Relaxed structures: monolayer BiOCl on Nb(100)

The learned potential PET-MAD placed the sheet on the contact. DFT then relaxed the sheet and the contact's outer planes.

The sheet on a slab of the contact (Bi18Cl18Nb65O18), relaxed in r2SCAN+rVV10:
119
Lattice="11.5544 0 0 0 11.5544 0 0 0 28.3239" pbc="T T F"
Nb 0 0 7.033
Nb 4.444 0.889 7.033
Nb 8.888 1.778 7.033
Nb 1.778 2.666 7.033
Nb 6.222 3.555 7.033
Nb 10.666 4.444 7.033
Nb 3.555 5.333 7.033
Nb 7.999 6.222 7.033
Nb 0.889 7.11 7.033
Nb 5.333 7.999 7.033
Nb 9.777 8.888 7.033
Nb 2.666 9.777 7.033
Nb 7.11 10.666 7.033
Nb 2.222 0.444 8.571
Nb 6.666 1.333 8.571
Nb 11.11 2.222 8.571
Nb 4 3.111 8.571
Nb 8.444 4 8.571
Nb 1.333 4.888 8.571
Nb 5.777 5.777 8.571
Nb 10.221 6.666 8.571
Nb 3.111 7.555 8.571
Nb 7.555 8.444 8.571
Nb 0.444 9.332 8.571
Nb 4.888 10.221 8.571
Nb 9.332 11.11 8.571
Nb 0 0 10.266
Nb 4.444 0.889 10.266
Nb 8.888 1.778 10.266
Nb 1.778 2.666 10.266
Nb 6.222 3.555 10.266
Nb 10.666 4.444 10.266
Nb 3.555 5.333 10.266
Nb 7.999 6.222 10.266
Nb 0.889 7.11 10.266
Nb 5.333 7.999 10.266
Nb 9.777 8.888 10.266
Nb 2.666 9.777 10.266
Nb 7.11 10.666 10.266
Nb 10.223 6.666 11.826
Nb 11.072 2.253 11.921
Nb 5.808 5.81 11.916
Nb 3.084 7.523 11.918
Nb 9.37 11.082 11.921
Nb 2.192 0.402 11.989
Nb 6.695 1.377 11.986
Nb 3.957 3.135 11.988
Nb 4.932 10.196 11.99
Nb 8.397 4.005 12.081
Nb 1.33 4.841 12.077
Nb 7.561 8.495 12.076
Nb 0.492 9.331 12.075
Nb 4.447 0.888 13.321
Nb 1.588 2.497 13.54
Nb 6.061 3.727 13.53
Nb 2.819 9.607 13.528
Nb 7.303 10.838 13.541
Nb 9.162 1.802 13.707
Nb 10.601 4.615 13.694
Nb 3.531 5.599 13.676
Nb 8.17 6.302 13.691
Nb 0.729 7.046 13.692
Nb 5.365 7.73 13.673
Nb 9.86 8.719 13.697
Nb 11.273 11.54 13.704
Cl 10.227 6.662 15.489
Cl 10.171 3.041 15.818
Cl 2.342 6.609 15.812
Cl 6.559 6.73 15.815
Cl 10.282 10.297 15.819
Cl 2.454 2.84 15.964
Cl 6.396 2.894 15.966
Cl 2.508 10.445 15.966
Cl 6.446 10.497 15.968
Bi 0.583 0.901 17.303
Bi 8.318 0.884 17.307
Bi 4.46 4.759 17.343
Bi 4.443 8.581 17.345
Bi 4.451 0.893 17.403
Bi 0.6 4.761 17.43
Bi 8.311 4.753 17.428
Bi 0.591 8.587 17.427
Bi 8.301 8.578 17.429
O 10.228 0.892 18.542
O 2.54 0.893 18.596
O 6.362 0.892 18.598
O 0.577 2.846 18.608
O 4.452 2.818 18.594
O 8.311 2.822 18.574
O 2.527 4.758 18.589
O 6.396 4.769 18.62
O 4.451 6.67 18.576
O 2.506 8.571 18.618
O 6.375 8.582 18.591
O 0.59 10.518 18.572
O 4.451 10.522 18.594
O 8.324 10.495 18.609
O 10.214 4.767 18.659
O 0.584 6.656 18.67
O 8.318 6.684 18.671
O 10.242 8.572 18.658
Bi 2.525 2.812 19.875
Bi 6.377 2.81 19.874
Bi 10.231 2.806 19.884
Bi 2.535 6.672 19.909
Bi 6.366 6.668 19.91
Bi 2.524 10.531 19.873
Bi 6.377 10.527 19.876
Bi 10.226 10.534 19.883
Bi 10.228 6.67 19.973
Cl 0.605 0.898 21.252
Cl 4.447 0.895 21.268
Cl 8.299 0.888 21.253
Cl 0.605 4.72 21.29
Cl 4.451 4.739 21.264
Cl 8.289 4.736 21.288
Cl 0.618 8.601 21.288
Cl 4.446 8.604 21.264
Cl 8.299 8.616 21.289

The sheet on a slab of the contact (Bi18Cl18Nb78O18), relaxed in r2SCAN+rVV10:
132
Lattice="11.5544 0 0 0 11.5544 0 0 0 30.0395" pbc="T T F"
Nb 2.222 0.444 7.056
Nb 6.666 1.333 7.056
Nb 11.11 2.222 7.056
Nb 4 3.111 7.056
Nb 8.444 4 7.056
Nb 1.333 4.888 7.056
Nb 5.777 5.777 7.056
Nb 10.221 6.666 7.056
Nb 3.111 7.555 7.056
Nb 7.555 8.444 7.056
Nb 0.444 9.332 7.056
Nb 4.888 10.221 7.056
Nb 9.332 11.11 7.056
Nb 0 0 8.598
Nb 4.444 0.889 8.598
Nb 8.888 1.778 8.598
Nb 1.778 2.666 8.598
Nb 6.222 3.555 8.598
Nb 10.666 4.444 8.598
Nb 3.555 5.333 8.598
Nb 7.999 6.222 8.598
Nb 0.889 7.11 8.598
Nb 5.333 7.999 8.598
Nb 9.777 8.888 8.598
Nb 2.666 9.777 8.598
Nb 7.11 10.666 8.598
Nb 2.222 0.444 10.259
Nb 6.666 1.333 10.259
Nb 11.11 2.222 10.259
Nb 4 3.111 10.259
Nb 8.444 4 10.259
Nb 1.333 4.888 10.259
Nb 5.777 5.777 10.259
Nb 10.221 6.666 10.259
Nb 3.111 7.555 10.259
Nb 7.555 8.444 10.259
Nb 0.444 9.332 10.259
Nb 4.888 10.221 10.259
Nb 9.332 11.11 10.259
Nb 0 0 12.033
Nb 4.444 0.889 12.033
Nb 8.888 1.778 12.033
Nb 1.778 2.666 12.033
Nb 6.222 3.555 12.033
Nb 10.666 4.444 12.033
Nb 3.555 5.333 12.033
Nb 7.999 6.222 12.033
Nb 0.889 7.11 12.033
Nb 5.333 7.999 12.033
Nb 9.777 8.888 12.033
Nb 2.666 9.777 12.033
Nb 7.11 10.666 12.033
Nb 7.555 8.445 13.533
Nb 6.702 1.315 13.625
Nb 8.407 4.021 13.626
Nb 3.132 7.591 13.626
Nb 0.425 9.297 13.626
Nb 2.26 0.425 13.693
Nb 11.088 2.184 13.693
Nb 4.021 3.151 13.69
Nb 1.294 4.91 13.69
Nb 5.738 5.801 13.748
Nb 10.202 6.627 13.743
Nb 4.909 10.265 13.745
Nb 9.372 11.09 13.744
Nb 1.778 2.672 15.094
Nb 4.612 1.06 15.256
Nb 10.496 4.284 15.255
Nb 3.392 5.497 15.254
Nb 0.16 11.391 15.253
Nb 8.668 1.808 15.388
Nb 6.44 3.536 15.389
Nb 7.898 6.363 15.374
Nb 0.916 7.326 15.384
Nb 5.468 8.117 15.371
Nb 9.645 8.777 15.375
Nb 2.642 9.561 15.383
Nb 7.222 10.532 15.373
Cl 7.553 8.446 17.14
Cl 7.634 0.546 17.512
Cl 7.48 4.802 17.513
Cl 11.215 8.375 17.511
Cl 3.902 8.531 17.513
Cl 3.773 0.715 17.673
Cl 11.376 0.684 17.67
Cl 11.344 4.639 17.669
Cl 3.745 4.67 17.673
Bi 5.647 2.664 19.047
Bi 9.47 2.692 19.042
Bi 1.796 6.544 19.049
Bi 1.768 10.367 19.05
Bi 1.782 2.678 19.12
Bi 5.649 6.541 19.14
Bi 9.474 6.547 19.137
Bi 5.643 10.363 19.139
Bi 9.468 10.369 19.136
O 5.658 0.728 20.328
O 9.472 0.748 20.29
O 1.78 0.756 20.304
O 3.703 2.676 20.305
O 7.559 2.679 20.275
O 11.415 2.68 20.303
O 1.784 4.601 20.304
O 5.646 4.608 20.294
O 9.46 4.629 20.327
O 11.408 6.543 20.293
O 3.732 6.555 20.33
O 1.782 8.456 20.278
O 3.711 10.368 20.296
O 11.387 10.355 20.327
O 7.54 6.552 20.38
O 9.464 8.437 20.379
O 5.654 8.475 20.381
O 7.578 10.359 20.378
Bi 3.706 0.752 21.589
Bi 7.561 0.764 21.609
Bi 11.408 0.754 21.586
Bi 3.709 4.603 21.589
Bi 7.559 4.594 21.61
Bi 11.411 4.604 21.587
Bi 3.697 8.457 21.614
Bi 11.421 8.454 21.612
Bi 7.56 8.456 21.69
Cl 1.781 2.676 22.979
Cl 5.628 2.676 22.972
Cl 9.491 2.682 22.972
Cl 1.783 6.524 22.973
Cl 5.607 6.523 23.006
Cl 9.493 6.51 23.003
Cl 1.779 10.384 22.974
Cl 5.626 10.405 23.004
Cl 9.508 10.391 23.003
